Relaxed crystal structures

AgGaTe2 (Ibam), relaxed in r2SCAN+rVV10:
{"group": "Ibam", "cell": {"a": 7.413, "b": 9.172, "c": 6.665}, "sites": [["Ag", "4c", 0, 0, 0], ["Ga", "4b", 0.5, 0, 0.25], ["Te", "8j", 0.1951, 0.3415, 0]]}

AuInTe2 (Ibam), relaxed in r2SCAN+rVV10:
{"group": "Ibam", "cell": {"a": 7.207, "b": 9.799, "c": 7.124}, "sites": [["Au", "4c", 0, 0, 0], ["In", "4b", 0.5, 0, 0.25], ["Te", "8j", 0.2137, 0.3395, 0]]}

AgAlTe2 (Ibam), relaxed in r2SCAN+rVV10:
{"group": "Ibam", "cell": {"a": 7.352, "b": 9.47, "c": 6.66}, "sites": [["Ag", "4c", 0, 0, 0], ["Al", "4b", 0.5, 0, 0.25], ["Te", "8j", 0.1944, 0.3451, 0]]}
